Relaxed point defects in Bi2Si3O9 (P63/m)

Each is one defect in a periodic cell, named by the atoms that it adds and removes. Nearby atoms may have rearranged, and its site needn't be the most stable one. Unless it was free, the lattice is the bulk crystal's, which may come from another functional.

One O vacancy (Bi12O53Si18), relaxed in r2SCANh:
83
Lattice="6.837 0 -9.477 -3.4185 5.9211 -9.477 3.4185 5.9211 9.477" pbc="T T T"
O 5.122 3.946 -13.197
O 0.847 5.447 -13.195
O 4.203 8.484 -13.085
Si 4.611 4.67 -11.852
O 4.901 6.274 -11.878
O 2.977 4.469 -11.844
Si 1.729 5.519 -11.846
O 2.368 7.031 -11.809
Si 3.905 7.578 -11.8
O 5.153 3.961 -10.516
O 0.828 5.415 -10.518
O 4.301 8.31 -10.417
Bi -0.013 3.924 -9.238
Bi 6.901 3.954 -9.243
Bi 3.42 9.859 -9.246
O 2.551 3.482 -8.456
O -0.884 6.398 -8.452
O 5.952 9.404 -8.457
O 5.142 2.024 -8.397
O 6.021 6.403 -8.403
O 1.68 7.914 -8.42
Si 5.647 1.282 -7.06
O 7.275 1.457 -7.062
Si 2.908 4.268 -7.1
O -2.394 4.805 -7.099
O 4.442 4.814 -7.071
O 1.922 5.582 -7.089
Si -1.75 6.317 -7.096
Si 5.095 6.322 -7.09
Si 2.227 7.184 -7.096
O 3.857 7.382 -7.142
Si 6.32 10.203 -7.105
O 5.339 11.52 -7.095
O 2.538 3.433 -5.774
O -0.839 6.388 -5.77
O 5.952 9.377 -5.776
O 5.075 1.957 -5.711
O 5.916 6.431 -5.709
O 1.748 7.894 -5.733
Bi -0.001 3.971 -4.991
Bi 3.428 9.831 -4.977
Bi 6.483 4.042 -4.711
Bi 3.299 1.876 -4.504
Bi -0.025 7.935 -4.522
Bi 6.859 7.915 -4.486
O 0.875 2.445 -3.727
O 0.874 5.424 -3.724
O 7.691 5.532 -3.7
O 4.328 8.41 -3.686
O 1.705 9.835 -3.708
O 3.097 4.459 -2.571
Si 4.742 4.656 -2.501
O 1.5 0.328 -2.394
Si 0.518 1.649 -2.371
Si 1.82 5.493 -2.428
Si 8.578 5.549 -2.364
O 4.978 6.276 -2.381
O 2.439 7.011 -2.406
Si 3.962 7.57 -2.365
O -0.45 10.397 -2.39
Si 1.182 10.569 -2.378
O 9.236 7.054 -2.328
O 5.202 3.875 -1.164
O 0.991 5.372 -1.054
O 0.915 2.451 -1.038
O 7.712 5.427 -1.015
O 4.299 8.36 -1.007
O 1.682 9.846 -1.031
Bi 3.402 1.946 -0.241
Bi -0.018 7.906 -0.224
Bi 6.873 7.92 -0.217
O 2.517 3.458 0.989
O 6.017 6.425 1.044
O 1.713 7.932 1.026
Si 2.895 4.262 2.336
O 4.437 4.8 2.281
O 1.926 5.586 2.328
Si 5.075 6.303 2.335
O 3.859 7.382 2.343
Si 2.226 7.182 2.355
O 2.589 3.44 3.666
O 5.905 6.344 3.723
O 1.715 7.899 3.699
